Relaxed structures from a DFT study of one W atom on free-standing monolayer 1H-MoS2 with two neighbouring S vacancies in the upper face

They can include metastable forms and reference structures, such as a clean host or a free molecule. Learned potentials proposed many of the starting structures, and made any amorphous part.

A slab (Mo27S52W, net moment 2 μB), relaxed in r2SCAN+rVV10:
80
Lattice="14.2758 8.2421 0 -14.2758 8.2421 0 0 0 17" pbc="T T F"
S 0.874 15.056 6.735
S -0.803 1.508 6.803
S 11.769 6.81 6.869
S 2.349 1.443 6.998
S -2.408 4.202 6.98
S 0.817 4.17 7.029
S -10.22 6.816 6.964
S 10.284 9.632 6.996
S 2.401 12.349 7.047
S -0.786 12.357 7.022
S -5.55 4.128 7.079
S -7.117 6.883 7.093
S -3.971 6.914 7.093
S -0.786 6.926 7.08
S 2.396 6.869 7.137
S 8.715 6.883 7.114
S -5.572 9.644 7.129
S -2.382 9.649 7.103
S 0.808 9.626 7.1
S 3.974 9.603 7.13
S 7.14 9.598 7.115
S -8.749 9.653 7.113
S 5.592 12.329 7.076
S -3.998 12.36 7.089
S 3.967 4.107 7.153
S 7.118 4.137 7.151
S 5.551 6.858 7.163
Mo -0.729 16.052 8.141
Mo -2.336 2.344 8.441
Mo -11.924 7.751 8.393
Mo 0.648 2.31 8.501
Mo 0.79 13.394 8.517
Mo -7.128 5.04 8.64
Mo -3.956 5.055 8.616
Mo -0.801 5.051 8.581
Mo -8.74 7.792 8.613
Mo 10.392 7.827 8.57
Mo 8.753 10.536 8.627
Mo -0.773 10.572 8.636
Mo -2.34 13.304 8.56
Mo 3.985 13.276 8.584
Mo 2.356 5.015 8.674
Mo 5.54 5.03 8.722
Mo 8.74 5.057 8.675
Mo -5.553 7.801 8.667
Mo -2.377 7.813 8.651
Mo 0.794 7.801 8.666
Mo 3.965 7.787 8.706
Mo 7.158 7.791 8.695
Mo -10.376 10.486 8.658
Mo -7.16 10.542 8.696
Mo 5.568 10.532 8.671
Mo -3.964 10.558 8.668
Mo 2.377 10.56 8.651
S -2.039 15.235 10.022
S -2.332 4.063 10.116
S -10.414 6.878 10.075
S 10.473 9.65 10.103
S -0.74 12.485 10.136
S 2.34 12.481 10.134
W 0.516 15.756 10.125
S 1.987 1.188 10.192
S 0.692 4.043 10.154
S -5.524 4.125 10.185
S 3.911 4.063 10.24
S -7.164 6.875 10.196
S -3.953 6.868 10.203
S -0.801 6.857 10.187
S 2.355 6.853 10.239
S 8.833 6.918 10.192
S -8.783 9.584 10.216
S -5.549 9.63 10.233
S 7.185 9.637 10.226
S -2.356 9.655 10.208
S 0.794 9.653 10.211
S 3.958 9.652 10.233
S -3.899 12.422 10.186
S 5.547 12.387 10.19
S 7.155 4.133 10.257
S 5.562 6.878 10.265

A slab (Mo27S52W), relaxed in r2SCAN+rVV10:
80
Lattice="14.2758 8.2421 0 -14.2758 8.2421 0 0 0 17" pbc="T T F"
S 2.63 1.517 5.834
W 1.668 0.962 7.657
S -0.74 1.362 7.766
S 0.81 15.161 7.766
S 11.907 6.874 7.874
S -5.567 4.122 8.03
S -2.393 4.132 7.981
S 7.094 4.095 8.043
S -3.984 6.87 8.043
S -0.8 6.867 8.035
S 8.713 6.86 8.003
S -2.397 9.615 8.027
S 0.787 9.601 8.03
S 3.959 9.597 8.043
S 7.129 9.599 8.027
S 10.319 9.639 7.953
S 2.383 12.345 7.981
S -3.977 12.357 8.003
S -0.768 12.358 7.953
S 5.547 12.357 8.035
S 3.889 4.017 8.068
S 0.805 4.066 8.074
S 2.371 6.843 8.057
S 5.522 6.825 8.052
S -10.351 6.905 8.074
S -7.163 6.873 8.057
S -8.852 9.6 8.068
S -5.603 9.61 8.052
Mo 13.516 7.803 9.331
Mo -2.298 2.262 9.454
Mo 10.37 7.804 9.497
Mo -2.332 13.32 9.497
Mo 0.811 13.361 9.454
Mo 3.774 2.178 9.605
Mo 0.57 2.253 9.637
Mo -7.149 5.028 9.598
Mo -3.968 5.017 9.578
Mo -0.809 5.018 9.58
Mo 2.361 5.01 9.619
Mo 5.51 4.984 9.607
Mo 8.723 5.035 9.567
Mo -12.039 7.608 9.637
Mo -8.755 7.781 9.619
Mo -5.57 7.777 9.608
Mo -2.389 7.787 9.591
Mo 0.781 7.778 9.599
Mo 3.951 7.77 9.607
Mo 7.14 7.765 9.579
Mo -7.204 10.52 9.607
Mo -3.98 10.542 9.579
Mo 2.361 10.538 9.578
Mo 5.55 10.521 9.591
Mo 8.744 10.52 9.561
Mo -0.792 10.553 9.561
Mo 3.942 13.273 9.58
S 12.085 6.976 11.002
S 2.057 1.186 11.15
S -2.346 4.013 11.092
S -5.546 4.094 11.136
S 7.13 4.116 11.145
S -3.965 6.849 11.148
S 5.549 6.839 11.147
S -0.812 6.854 11.144
S 8.789 6.884 11.094
S -5.578 9.626 11.147
S -2.382 9.644 11.131
S 0.773 9.633 11.136
S 3.95 9.624 11.148
S 7.162 9.597 11.131
S 10.437 9.605 11.058
S -3.919 12.41 11.094
S 2.303 12.445 11.092
S 5.53 12.352 11.144
S -0.738 12.477 11.058
S 3.904 4.026 11.153
S 0.743 4.091 11.165
S -10.36 6.838 11.166
S -7.153 6.857 11.166
S 2.363 6.86 11.166
S -8.836 9.608 11.153

A slab (Mo27S52W, net moment 4 μB), relaxed in r2SCAN+rVV10:
80
Lattice="14.2758 8.2421 0 -14.2758 8.2421 0 0 0 17" pbc="T T F"
S -0.842 1.604 6.731
S 2.548 12.241 6.899
S 2.337 1.412 7.048
S -2.455 4.245 6.964
S 0.795 4.168 7.018
S 11.803 6.904 6.977
S 10.213 9.692 6.973
S 3.956 4.123 7.125
S -5.591 4.188 7.073
S 5.553 6.841 7.119
S -10.353 6.897 7.086
S -7.173 6.932 7.128
S -0.834 6.929 7.069
S 2.373 6.864 7.093
S 8.688 6.888 7.1
S -4.015 6.953 7.108
S 4.016 9.547 7.065
S 0.77 9.606 7.079
S 7.119 9.619 7.079
S -2.404 9.661 7.135
S -0.871 12.346 7.067
S -3.972 12.412 7.15
S 5.583 12.374 7.079
S 7.129 4.133 7.161
S -8.762 9.643 7.158
S -5.573 9.675 7.168
S 0.659 15.087 7.305
Mo -2.411 2.372 8.42
W 13.231 8.177 8.356
Mo 0.65 2.312 8.497
Mo 0.97 12.985 8.469
Mo 2.349 5.036 8.646
Mo -3.994 5.09 8.618
Mo -0.832 5.055 8.564
Mo -11.958 7.835 8.62
Mo 0.774 7.783 8.636
Mo 10.294 7.889 8.585
Mo 2.436 10.465 8.592
Mo 5.557 10.529 8.636
Mo 8.702 10.585 8.609
Mo 3.96 13.248 8.599
Mo 3.886 2.305 8.674
Mo 5.531 5.04 8.7
Mo -7.151 5.076 8.653
Mo 8.725 5.083 8.701
Mo -8.784 7.794 8.681
Mo -5.583 7.828 8.699
Mo -2.406 7.819 8.667
Mo 3.968 7.76 8.658
Mo 7.127 7.806 8.665
Mo -7.171 10.559 8.723
Mo -3.965 10.591 8.716
Mo -0.785 10.55 8.663
Mo -2.407 13.376 8.689
Mo 0.154 14.82 9.764
S -2.369 4.081 10.098
S 0.684 4.059 10.122
S 10.387 9.719 10.095
S 2.138 1.358 10.166
S 3.901 4.122 10.238
S -5.558 4.157 10.189
S -10.452 6.849 10.191
S -0.813 6.847 10.178
S -7.188 6.89 10.238
S -3.98 6.883 10.224
S 2.346 6.858 10.204
S 5.547 6.881 10.236
S 8.755 6.957 10.206
S 11.999 7.107 10.185
S -8.809 9.622 10.245
S -2.36 9.647 10.24
S 0.821 9.61 10.181
S 3.984 9.593 10.198
S 7.15 9.653 10.2
S 2.437 12.287 10.162
S 5.539 12.375 10.184
S -0.732 12.492 10.212
S 7.127 4.158 10.266
S -5.564 9.653 10.269
S -3.951 12.445 10.267

A slab (Mo27S52W), relaxed in r2SCAN+rVV10:
80
Lattice="14.2758 8.2421 0 -14.2758 8.2421 0 0 0 17" pbc="T T F"
S -2.427 4.472 6.696
S 2.645 12.17 6.708
S -0.959 1.564 6.885
S 3.962 4.125 6.934
S -5.56 4.169 6.924
S 0.803 4.151 6.875
S -10.305 6.89 6.881
S -4.006 7.048 6.912
S -0.776 6.987 6.91
S 4.088 9.523 6.923
S -8.742 9.639 6.934
S 0.822 9.613 6.921
S 10.228 9.619 6.881
S -0.842 12.324 6.888
S 5.644 12.347 6.92
S 0.869 14.887 6.885
S 2.276 1.342 6.95
S 7.139 4.142 6.999
S 5.599 6.842 6.978
S -7.159 6.924 6.953
S 2.407 6.855 6.953
S 8.758 6.87 6.975
S 7.193 9.623 6.97
S -5.572 9.699 6.973
S -2.365 9.69 6.96
S -3.965 12.424 6.975
S 12.235 7.082 7.346
Mo -2.517 2.705 8.217
Mo 1.078 12.981 8.229
Mo 0.636 2.292 8.399
Mo 3.925 2.287 8.442
Mo -0.804 5.121 8.402
Mo -3.997 5.207 8.424
Mo -12.004 7.691 8.391
Mo 2.495 10.447 8.434
Mo 4.014 13.254 8.413
Mo 2.363 5.012 8.496
Mo 5.537 5.025 8.538
Mo -7.118 5.074 8.493
Mo 4.008 7.747 8.516
Mo -8.775 7.813 8.496
Mo 0.819 7.811 8.488
Mo 7.173 7.788 8.54
Mo -5.582 7.867 8.51
Mo -2.38 7.864 8.495
Mo 5.607 10.522 8.507
Mo -7.173 10.554 8.536
Mo -3.964 10.588 8.534
Mo -0.742 10.577 8.485
Mo 8.779 10.577 8.492
Mo 8.729 5.062 8.564
Mo 10.26 7.776 8.581
Mo -2.429 13.263 8.584
W 12.806 8.863 8.988
Mo -0.201 14.89 8.995
S -2.401 4.29 9.947
S 0.709 4.044 9.976
S -5.504 4.192 10.027
S -10.451 6.876 9.973
S -0.78 6.902 10.018
S -3.983 6.968 10.047
S 0.858 9.644 10.027
S 10.625 9.695 10.03
S 2.5 12.287 9.964
S 5.574 12.391 10.029
S -0.598 12.576 10.023
S 3.895 4.055 10.056
S 7.114 4.126 10.103
S 2.376 6.846 10.054
S -7.177 6.908 10.053
S 5.567 6.856 10.093
S 8.711 6.89 10.138
S -8.834 9.618 10.056
S 4.028 9.579 10.057
S -5.572 9.661 10.088
S -2.329 9.685 10.062
S 7.215 9.653 10.072
S -3.974 12.365 10.137
S 0.644 0.414 10.241
S 11.875 6.873 10.304

A slab (Mo27S52W), relaxed in r2SCAN+rVV10:
80
Lattice="14.2758 8.2421 0 -14.2758 8.2421 0 0 0 17" pbc="T T F"
S 0.794 15.086 6.749
S -0.817 1.472 6.764
S 2.373 1.464 6.934
S -10.277 6.84 6.944
S 11.8 6.827 6.881
S -5.578 4.127 7.049
S 0.796 4.147 6.999
S -2.421 4.178 6.955
S 10.259 9.623 6.972
S 5.556 12.338 7.045
S -0.813 12.357 7.008
S 2.367 12.351 7.006
S 3.961 4.117 7.119
S 7.111 4.136 7.13
S -7.153 6.888 7.068
S -3.997 6.906 7.067
S -0.81 6.91 7.052
S 2.375 6.866 7.1
S 5.539 6.861 7.133
S 8.707 6.879 7.097
S -5.588 9.642 7.109
S -2.406 9.642 7.081
S 0.777 9.619 7.071
S 3.95 9.603 7.094
S 7.118 9.599 7.086
S -8.759 9.653 7.092
S -4.004 12.366 7.08
W 13.516 7.85 8.196
Mo 0.694 2.233 8.446
Mo -2.366 2.299 8.417
Mo -11.983 7.811 8.355
Mo -0.82 5.029 8.55
Mo 0.771 13.379 8.494
Mo 3.891 2.261 8.637
Mo -7.16 5.042 8.609
Mo -3.979 5.043 8.585
Mo 2.344 5.013 8.637
Mo -8.777 7.794 8.592
Mo -5.58 7.796 8.642
Mo -2.398 7.801 8.625
Mo 0.772 7.791 8.632
Mo 10.377 7.824 8.562
Mo 5.54 10.535 8.636
Mo 8.73 10.536 8.602
Mo -0.799 10.562 8.615
Mo 2.35 10.557 8.615
Mo -2.353 13.312 8.559
Mo 3.938 13.278 8.55
Mo 5.528 5.034 8.694
Mo 8.726 5.056 8.661
Mo 3.945 7.787 8.671
Mo 7.142 7.793 8.668
Mo -7.175 10.542 8.675
Mo -3.979 10.555 8.651
S -10.485 6.886 10.04
S -2.067 15.242 10.04
S 2.02 1.187 10.131
S -2.358 4.042 10.074
S 0.694 4.002 10.087
S 10.439 9.642 10.087
S -0.747 12.478 10.12
S 2.313 12.472 10.109
S -5.552 4.127 10.155
S 3.898 4.08 10.214
S 7.136 4.133 10.236
S -0.818 6.837 10.156
S 2.336 6.849 10.203
S -7.199 6.873 10.169
S -3.977 6.856 10.174
S 5.542 6.884 10.234
S 8.809 6.918 10.177
S -8.801 9.587 10.193
S -5.568 9.622 10.212
S -2.375 9.641 10.188
S 0.774 9.642 10.179
S 7.155 9.643 10.195
S 3.933 9.651 10.197
S -3.915 12.418 10.176
S 5.509 12.392 10.154
Mo 0.531 15.68 10.251

A slab (Mo27S52W), relaxed in r2SCAN+rVV10:
80
Lattice="14.2758 8.2421 0 -14.2758 8.2421 0 0 0 17" pbc="T T F"
W 13.288 7.677 6.433
S 11.411 6.596 6.828
S -0.796 1.667 7.008
S 1.041 14.971 7.009
S 10.225 9.671 7.234
S -0.794 12.272 7.233
S 2.421 1.405 7.283
S -2.447 4.223 7.275
S 0.838 4.236 7.282
S -10.194 6.86 7.281
S 2.428 12.263 7.274
S -5.581 4.15 7.384
S 8.599 6.849 7.353
S -7.125 6.883 7.432
S -3.998 6.907 7.419
S -0.806 6.915 7.381
S 2.393 6.882 7.432
S -2.414 9.601 7.396
S 0.798 9.585 7.384
S 3.977 9.578 7.419
S 7.102 9.603 7.396
S -4.05 12.275 7.353
S 5.58 12.338 7.381
S 3.965 4.106 7.458
S 7.093 4.102 7.456
S 5.518 6.841 7.459
S -8.743 9.633 7.457
S -5.598 9.611 7.458
Mo -2.369 2.33 8.695
Mo 0.709 2.353 8.734
Mo -11.888 7.69 8.734
Mo 10.321 7.825 8.738
Mo 14.008 8.095 8.693
Mo -2.344 13.278 8.738
Mo 0.828 13.277 8.695
Mo -3.975 5.047 8.929
Mo -0.81 5.034 8.866
Mo 8.726 5.044 8.943
Mo -0.794 10.539 8.899
Mo 2.378 10.527 8.929
Mo 8.725 10.537 8.9
Mo 3.949 13.276 8.866
Mo 3.894 2.255 8.977
Mo -7.147 5.038 8.964
Mo 2.359 5.039 8.967
Mo 5.531 5.023 9.028
Mo -8.738 7.776 8.967
Mo -5.563 7.786 9.009
Mo -2.391 7.793 8.965
Mo 0.783 7.786 8.964
Mo 3.956 7.783 9.01
Mo 7.126 7.786 8.971
Mo -7.166 10.53 9.027
Mo -3.976 10.531 8.97
Mo 5.548 10.527 8.965
S 12.25 7.08 10.009
S 10.455 9.597 10.329
S -0.743 12.508 10.328
S 2.041 1.185 10.36
S -2.339 4.015 10.392
S 0.708 4.035 10.427
S -10.433 6.848 10.427
S 8.847 6.93 10.428
S -3.856 12.449 10.428
S 2.303 12.461 10.392
S -5.539 4.099 10.493
S -3.953 6.846 10.533
S -0.808 6.827 10.487
S -7.168 6.854 10.545
S 2.346 6.86 10.545
S -2.355 9.648 10.508
S 0.775 9.647 10.493
S 3.947 9.648 10.533
S 7.172 9.631 10.508
S 5.502 12.381 10.487
S 3.899 4.077 10.554
S 7.164 4.143 10.559
S 5.559 6.876 10.567
S -8.801 9.59 10.554
S -5.547 9.628 10.567

A slab (Mo27S52W, net moment 2 μB), relaxed in r2SCAN+rVV10:
80
Lattice="14.2758 8.2421 0 -14.2758 8.2421 0 0 0 17" pbc="T T F"
S -0.827 1.544 6.772
S 11.701 6.805 6.835
S 2.454 1.475 6.899
S -10.146 6.809 6.884
S 10.169 9.648 6.923
S -5.573 4.148 7.028
S 0.795 4.122 7.015
S -2.429 4.182 6.958
S 8.589 6.844 7.037
S -7.06 6.884 7.038
S 5.556 12.339 7.049
S 2.373 12.353 7.029
S 3.97 4.115 7.105
S 7.107 4.131 7.112
S -3.952 6.915 7.068
S -0.803 6.882 7.081
S 2.347 6.855 7.107
S 5.482 6.853 7.11
S -2.384 9.639 7.114
S 0.765 9.621 7.116
S 3.921 9.595 7.095
S 7.065 9.606 7.057
S -8.699 9.663 7.075
S -5.541 9.653 7.109
S -3.984 12.367 7.108
S -0.812 12.37 7.06
S 0.717 15.242 7.339
W 13.033 8.049 8.283
Mo 0.804 2.172 8.445
Mo -2.473 2.258 8.398
Mo -11.604 7.889 8.39
Mo 10.192 7.802 8.518
Mo -7.135 5.05 8.595
Mo -0.822 4.99 8.571
Mo 2.347 4.994 8.635
Mo -3.981 5.053 8.582
Mo 8.692 5.06 8.647
Mo -8.655 7.781 8.566
Mo -5.527 7.8 8.64
Mo 7.076 7.787 8.637
Mo -10.337 10.507 8.63
Mo 2.365 10.549 8.642
Mo 5.519 10.527 8.628
Mo 8.679 10.549 8.572
Mo 0.786 13.243 8.59
Mo 3.97 13.296 8.563
Mo -2.38 13.35 8.603
Mo 5.522 5.034 8.681
Mo -2.38 7.79 8.653
Mo 0.768 7.772 8.66
Mo 3.918 7.775 8.671
Mo -7.139 10.549 8.665
Mo -3.964 10.556 8.674
Mo -0.812 10.567 8.664
Mo 0.629 15.754 9.722
S 0.714 3.945 10.078
S -2.392 3.994 10.064
S -5.558 4.125 10.144
S -10.278 6.899 10.088
S 11.892 7.062 10.103
S 10.323 9.615 10.075
S 5.535 12.388 10.145
S 3.913 4.077 10.209
S 7.129 4.134 10.228
S -3.956 6.847 10.192
S -0.813 6.8 10.182
S 2.331 6.821 10.217
S -7.122 6.868 10.168
S 5.513 6.877 10.225
S 8.696 6.91 10.171
S -12.172 9.43 10.228
S -8.739 9.585 10.171
S -5.548 9.626 10.219
S -2.377 9.631 10.226
S 0.778 9.63 10.207
S 3.937 9.633 10.209
S 7.124 9.638 10.173
S -3.946 12.435 10.192
S 2.372 12.443 10.17
S -0.786 12.481 10.2

A slab (Mo27S52W, net moment 4 μB), relaxed in r2SCAN+rVV10:
80
Lattice="14.2758 8.2421 0 -14.2758 8.2421 0 0 0 17" pbc="T T F"
S 0.788 15.092 6.749
S -0.823 1.477 6.761
S 2.367 1.469 6.932
S -10.284 6.845 6.943
S 11.794 6.833 6.879
S -5.584 4.133 7.048
S -2.427 4.184 6.953
S 0.79 4.153 6.996
S 10.253 9.629 6.97
S 5.549 12.344 7.044
S -0.818 12.363 7.008
S 2.361 12.356 7.005
S 3.955 4.122 7.117
S 7.105 4.141 7.128
S -7.16 6.893 7.067
S -4.003 6.912 7.066
S -0.816 6.916 7.051
S 2.369 6.872 7.098
S 5.533 6.867 7.131
S 8.701 6.885 7.094
S -5.593 9.647 7.108
S -2.411 9.647 7.08
S 0.771 9.625 7.07
S 3.943 9.609 7.093
S 7.112 9.605 7.085
S -8.766 9.658 7.09
S -4.009 12.371 7.078
W 13.509 7.856 8.196
Mo 0.687 2.239 8.444
Mo -2.371 2.305 8.416
Mo -11.989 7.816 8.354
Mo -0.826 5.035 8.548
Mo 3.931 13.283 8.55
Mo 0.765 13.384 8.493
Mo 3.885 2.267 8.635
Mo -7.166 5.048 8.608
Mo -3.985 5.049 8.584
Mo 2.338 5.018 8.634
Mo -8.783 7.799 8.591
Mo -5.586 7.801 8.641
Mo -2.404 7.807 8.624
Mo 0.766 7.796 8.631
Mo 10.37 7.83 8.56
Mo 5.534 10.541 8.635
Mo 8.724 10.542 8.6
Mo -3.985 10.56 8.65
Mo -0.805 10.568 8.614
Mo 2.344 10.562 8.615
Mo -2.359 13.318 8.558
Mo 5.521 5.04 8.692
Mo 8.719 5.061 8.659
Mo 3.938 7.792 8.669
Mo 7.135 7.799 8.666
Mo -7.181 10.547 8.673
S -10.491 6.892 10.039
S -2.075 15.247 10.039
S 2.013 1.192 10.128
S -2.364 4.047 10.073
S 0.687 4.007 10.085
S 10.433 9.648 10.085
S -0.754 12.484 10.12
S 2.307 12.477 10.109
S -5.558 4.133 10.153
S 3.891 4.085 10.212
S 7.13 4.138 10.234
S -0.824 6.842 10.154
S -7.205 6.878 10.168
S -3.983 6.861 10.173
S 2.33 6.854 10.201
S 5.536 6.889 10.232
S 8.802 6.923 10.175
S -8.807 9.593 10.191
S -5.574 9.628 10.21
S -2.382 9.646 10.187
S 0.768 9.647 10.179
S 7.149 9.648 10.193
S 3.927 9.656 10.196
S -3.922 12.423 10.175
S 5.503 12.398 10.153
Mo 0.524 15.685 10.251
